Relaxed structures: R-3 MgTiO3(01-12) on P21/m HfSe3(001)

3 cells of MgTiO3(01-12) on 4 of HfSe3(001), with [01-1-1] along [100]; the film is strained by −1.3% and −1.6% in the plane and +1.6% along its normal. The learned potential PET-MAD placed the film on the substrate, for up to three pairs of terminations. DFT then relaxed up to 6 Å on each side of the interface, with the rest of the substrate held and the rest of the film rigid, and the same atoms of each slab alone.

The interface (24 Hf, 30 Mg, 90 O, 72 Se and 30 Ti atoms), relaxed in r2SCAN+rVV10:
246
Lattice="0 5.3766 0 -14.8921 0 0 0 0 60.48" pbc="T T F"
Se -13.968 2.143 7.784
Se -10.245 2.143 7.784
Se -6.521 2.143 7.784
Se -2.799 2.143 7.784
Se -13.96 5.163 7.763
Se -10.237 5.163 7.763
Se -6.514 5.163 7.763
Se -2.791 5.163 7.763
Hf -12.102 0.96 9.384
Hf -8.38 0.96 9.384
Hf -4.657 0.96 9.384
Hf -0.933 0.96 9.384
Se -12.1 3.65 10.374
Se -8.377 3.65 10.374
Se -4.654 3.65 10.374
Se -0.93 3.65 10.374
Se -13.963 0.956 11.354
Se -10.239 0.956 11.354
Se -6.516 0.956 11.354
Se -2.793 0.956 11.354
Hf -13.961 3.645 12.341
Hf -10.238 3.645 12.341
Hf -6.515 3.645 12.341
Hf -2.792 3.645 12.341
Se -12.1 2.452 13.939
Se -8.377 2.452 13.939
Se -4.654 2.452 13.939
Se -0.931 2.452 13.939
Se -12.1 4.816 13.971
Se -8.377 4.816 13.971
Se -4.654 4.816 13.971
Se -0.931 4.816 13.971
Se -13.961 1.014 17.181
Se -10.238 1.014 17.181
Se -6.515 1.014 17.181
Se -2.792 1.014 17.181
Se -13.961 3.378 17.213
Se -10.238 3.378 17.213
Se -6.515 3.378 17.213
Se -2.792 3.378 17.213
Hf -12.1 2.184 18.811
Hf -8.377 2.184 18.811
Hf -4.654 2.184 18.811
Hf -0.931 2.184 18.811
Se -12.1 4.875 19.79
Se -8.377 4.875 19.79
Se -4.654 4.875 19.79
Se -0.931 4.875 19.79
Se -13.961 2.185 20.777
Se -10.238 2.185 20.777
Se -6.515 2.185 20.777
Se -2.792 2.185 20.777
Hf -13.961 4.876 21.756
Hf -10.238 4.876 21.756
Hf -6.515 4.876 21.756
Hf -2.792 4.876 21.756
Se -12.1 0.67 23.386
Se -8.377 0.67 23.386
Se -4.654 0.67 23.386
Se -0.931 0.67 23.386
Se -12.1 3.683 23.354
Se -8.377 3.683 23.354
Se -4.654 3.683 23.354
Se -0.931 3.683 23.354
Se -13.961 2.244 26.597
Se -10.238 2.244 26.597
Se -6.515 2.244 26.597
Se -2.792 2.244 26.597
Se -13.961 4.609 26.629
Se -10.238 4.609 26.629
Se -6.515 4.609 26.629
Se -2.792 4.609 26.629
Hf -12.1 3.415 28.226
Hf -8.377 3.415 28.226
Hf -4.654 3.415 28.226
Hf -0.931 3.415 28.226
Se -12.121 0.716 29.184
Se -8.362 0.733 29.169
Se -4.638 0.734 29.224
Se -0.938 0.717 29.238
Se -13.962 3.406 30.201
Se -10.239 3.409 30.167
Se -6.515 3.417 30.188
Se -2.791 3.416 30.213
Hf -10.231 0.717 31.114
Hf -13.941 0.699 31.185
Hf -6.535 0.74 31.16
Hf -2.796 0.729 31.216
Se -12.088 1.931 32.666
Se -0.872 1.948 32.746
Se -8.38 4.879 32.664
Se -8.431 1.865 32.788
Se -12.02 4.949 32.833
Se -4.711 4.909 32.766
Se -4.656 1.894 32.859
Se -0.961 4.97 32.951
O -7.37 3.103 35.449
O -2.452 3.098 35.419
O -12.398 3.093 35.469
O -13.328 0.364 35.577
O -8.319 0.363 35.61
O -3.357 0.361 35.569
Mg -4.154 2.193 35.827
Mg -14.093 2.192 35.873
Mg -9.084 2.204 35.86
Ti -11.891 4.749 35.944
Ti -1.928 4.737 35.917
Ti -6.887 4.739 36.005
O -10.671 0.918 36.446
O -5.689 0.908 36.463
O -0.746 0.92 36.483
O -10.138 3.742 36.601
O -5.157 3.737 36.65
O -0.213 3.739 36.627
Mg -11.635 2.418 37.372
Mg -6.654 2.399 37.388
Mg -1.716 2.424 37.381
Ti -14.29 5.217 37.374
Ti -9.325 5.219 37.354
Ti -4.319 5.214 37.372
O -12.513 4.473 37.707
O -7.555 4.45 37.727
O -2.571 4.452 37.695
O -8.508 1.742 37.848
O -3.545 1.734 37.848
O -13.473 1.736 37.855
O -14.884 5.319 39.131
O -9.922 5.324 39.115
O -4.948 5.319 39.123
O -10.877 2.601 39.268
O -5.912 2.596 39.277
O -0.95 2.599 39.275
Ti -14.168 1.847 39.555
Ti -9.204 1.846 39.55
Ti -4.237 1.844 39.553
Mg -11.715 4.515 39.569
Mg -6.745 4.513 39.578
Mg -1.786 4.513 39.568
O -13.217 3.253 40.322
O -8.255 3.252 40.323
O -3.29 3.252 40.32
O -12.671 0.707 40.412
O -7.707 0.706 40.409
O -2.743 0.706 40.41
Ti -11.703 2.112 41.163
Ti -6.739 2.112 41.163
Ti -1.775 2.112 41.163
Mg -14.169 4.805 41.159
Mg -9.205 4.805 41.159
Mg -4.241 4.805 41.159
O -10.047 1.338 41.442
O -5.083 1.338 41.442
O -0.119 1.338 41.442
O -11.022 4.016 41.564
O -6.058 4.016 41.564
O -1.094 4.016 41.564
O -12.366 2.234 42.905
O -7.402 2.234 42.905
O -2.438 2.234 42.905
O -13.345 4.914 43.027
O -8.381 4.914 43.027
O -3.417 4.914 43.027
Mg -14.186 1.448 43.311
Mg -9.222 1.448 43.311
Mg -4.258 1.448 43.311
Ti -11.689 4.14 43.306
Ti -6.725 4.14 43.306
Ti -1.761 4.14 43.306
O -10.733 0.176 44.068
O -5.769 0.176 44.068
O -0.805 0.176 44.068
O -10.178 3.006 44.153
O -5.214 3.006 44.153
O -0.25 3.006 44.153
Mg -11.687 1.736 44.91
Mg -6.723 1.736 44.91
Mg -1.759 1.736 44.91
Ti -14.185 4.419 44.914
Ti -9.221 4.419 44.914
Ti -4.257 4.419 44.914
O -12.529 3.645 45.193
O -7.565 3.645 45.193
O -2.601 3.645 45.193
O -13.505 0.947 45.315
O -8.54 0.947 45.315
O -3.576 0.947 45.315
O -14.848 4.541 46.656
O -9.884 4.541 46.656
O -4.92 4.541 46.656
O -10.863 1.844 46.778
O -5.899 1.844 46.778
O -0.935 1.844 46.778
Ti -14.171 1.07 47.057
Ti -9.207 1.07 47.057
Ti -4.243 1.07 47.057
Mg -11.704 3.755 47.062
Mg -6.74 3.755 47.062
Mg -1.776 3.755 47.062
O -13.215 2.483 47.819
O -8.251 2.483 47.819
O -3.287 2.483 47.819
O -12.659 5.311 47.894
O -7.695 5.311 47.894
O -2.731 5.311 47.894
Mg -14.164 4.054 48.643
Mg -9.2 4.054 48.643
Mg -4.236 4.054 48.643
Ti -11.709 1.34 48.661
Ti -6.745 1.34 48.661
Ti -1.781 1.34 48.661
O -10.037 0.583 48.941
O -5.073 0.583 48.941
O -0.109 0.583 48.941
O -10.993 3.24 49.088
O -6.029 3.24 49.088
O -1.065 3.24 49.088
O -12.398 1.446 50.364
O -7.434 1.446 50.364
O -2.47 1.446 50.364
O -13.362 4.104 50.506
O -8.398 4.104 50.506
O -3.434 4.104 50.506
Mg -14.248 0.763 50.834
Mg -9.284 0.763 50.834
Mg -4.32 0.763 50.834
Ti -11.595 3.338 50.845
Ti -6.631 3.338 50.845
Ti -1.667 3.338 50.845
O -10.779 4.817 51.593
O -5.815 4.817 51.593
O -0.851 4.817 51.593
O -10.251 2.265 51.747
O -5.287 2.265 51.747
O -0.323 2.265 51.747
Ti -13.999 3.818 52.246
Ti -9.036 3.818 52.246
Ti -4.072 3.818 52.246
Mg -11.817 0.986 52.343
Mg -6.853 0.986 52.343
Mg -1.889 0.986 52.343
O -12.578 2.821 52.641
O -7.614 2.821 52.641
O -2.65 2.821 52.641
O -13.496 0.067 52.788
O -8.532 0.067 52.788
O -3.568 0.067 52.788

The strained slab of R-3 MgTiO3(01-12) alone (30 Mg, 90 O and 30 Ti atoms), relaxed in r2SCAN+rVV10:
150
Lattice="0 5.3766 0 -14.8921 0 0 0 0 30.72" pbc="T T F"
O -12.365 3.088 6.678
O -7.401 3.088 6.678
O -2.437 3.088 6.678
O -13.303 0.344 6.818
O -8.339 0.344 6.818
O -3.375 0.344 6.818
Mg -14.057 2.179 7.11
Mg -9.093 2.179 7.11
Mg -4.129 2.179 7.11
Ti -11.882 4.725 7.216
Ti -6.918 4.725 7.216
Ti -1.954 4.725 7.216
O -10.666 0.899 7.714
O -5.702 0.898 7.714
O -0.738 0.898 7.714
O -10.133 3.719 7.88
O -5.169 3.719 7.88
O -0.205 3.719 7.88
Mg -11.627 2.398 8.629
Mg -6.663 2.398 8.629
Mg -1.699 2.397 8.629
Ti -14.287 5.201 8.614
Ti -9.323 5.201 8.614
Ti -4.359 5.201 8.614
O -12.518 4.439 8.96
O -7.554 4.439 8.96
O -2.59 4.439 8.96
O -13.468 1.718 9.1
O -8.504 1.718 9.1
O -3.54 1.717 9.1
O -14.885 5.303 10.373
O -9.921 5.303 10.373
O -4.957 5.303 10.373
O -10.876 2.582 10.524
O -5.912 2.582 10.524
O -0.948 2.582 10.524
Ti -14.166 1.828 10.803
Ti -9.202 1.828 10.803
Ti -4.238 1.828 10.803
Mg -11.714 4.495 10.823
Mg -6.75 4.495 10.823
Mg -1.786 4.495 10.823
O -13.219 3.234 11.571
O -8.255 3.234 11.571
O -3.291 3.234 11.571
O -12.672 0.688 11.66
O -7.708 0.688 11.66
O -2.744 0.688 11.66
Ti -11.703 2.094 12.413
Ti -6.739 2.094 12.413
Ti -1.775 2.094 12.413
Mg -14.169 4.787 12.408
Mg -9.205 4.787 12.408
Mg -4.241 4.787 12.408
O -10.047 1.319 12.691
O -5.083 1.319 12.691
O -0.119 1.319 12.691
O -11.022 3.998 12.813
O -6.058 3.998 12.813
O -1.094 3.998 12.813
O -12.366 2.216 14.154
O -7.402 2.216 14.154
O -2.438 2.216 14.154
O -13.345 4.896 14.276
O -8.381 4.896 14.276
O -3.417 4.896 14.276
Mg -14.186 1.429 14.56
Mg -9.222 1.429 14.56
Mg -4.258 1.429 14.56
Ti -11.689 4.121 14.555
Ti -6.725 4.121 14.555
Ti -1.761 4.121 14.555
O -10.733 0.158 15.317
O -5.769 0.158 15.317
O -0.805 0.158 15.317
O -10.178 2.987 15.402
O -5.214 2.987 15.402
O -0.25 2.987 15.402
Mg -11.687 1.717 16.159
Mg -6.723 1.717 16.159
Mg -1.759 1.717 16.159
Ti -14.185 4.401 16.163
Ti -9.221 4.401 16.163
Ti -4.257 4.401 16.163
O -12.529 3.626 16.442
O -7.565 3.626 16.442
O -2.601 3.626 16.442
O -13.505 0.928 16.564
O -8.54 0.928 16.564
O -3.576 0.928 16.564
O -14.848 4.522 17.905
O -9.884 4.522 17.905
O -4.92 4.522 17.905
O -10.863 1.826 18.027
O -5.899 1.826 18.027
O -0.935 1.826 18.027
Ti -14.171 1.051 18.306
Ti -9.207 1.051 18.306
Ti -4.243 1.051 18.306
Mg -11.704 3.736 18.311
Mg -6.74 3.736 18.311
Mg -1.776 3.736 18.311
O -13.215 2.464 19.068
O -8.251 2.464 19.068
O -3.287 2.464 19.068
O -12.659 5.292 19.143
O -7.695 5.292 19.143
O -2.731 5.292 19.143
Ti -11.709 1.321 19.91
Ti -6.745 1.321 19.91
Ti -1.781 1.321 19.91
Mg -14.164 4.035 19.892
Mg -9.2 4.035 19.892
Mg -4.236 4.035 19.892
O -10.037 0.564 20.19
O -5.073 0.564 20.19
O -0.109 0.564 20.19
O -10.993 3.221 20.337
O -6.029 3.221 20.337
O -1.065 3.221 20.337
O -12.398 1.427 21.613
O -7.434 1.427 21.613
O -2.47 1.427 21.613
O -13.362 4.085 21.755
O -8.398 4.085 21.755
O -3.434 4.085 21.755
Mg -14.248 0.744 22.083
Mg -9.284 0.744 22.083
Mg -4.32 0.744 22.083
Ti -11.595 3.32 22.094
Ti -6.631 3.32 22.094
Ti -1.667 3.32 22.094
O -10.779 4.799 22.842
O -5.815 4.799 22.842
O -0.851 4.799 22.842
O -10.251 2.246 22.996
O -5.287 2.246 22.996
O -0.323 2.246 22.996
Ti -13.999 3.799 23.495
Ti -9.036 3.799 23.495
Ti -4.072 3.799 23.495
Mg -11.817 0.967 23.592
Mg -6.853 0.967 23.592
Mg -1.889 0.967 23.592
O -12.578 2.802 23.89
O -7.614 2.802 23.89
O -2.65 2.802 23.89
O -13.496 0.049 24.038
O -8.532 0.049 24.038
O -3.568 0.049 24.038
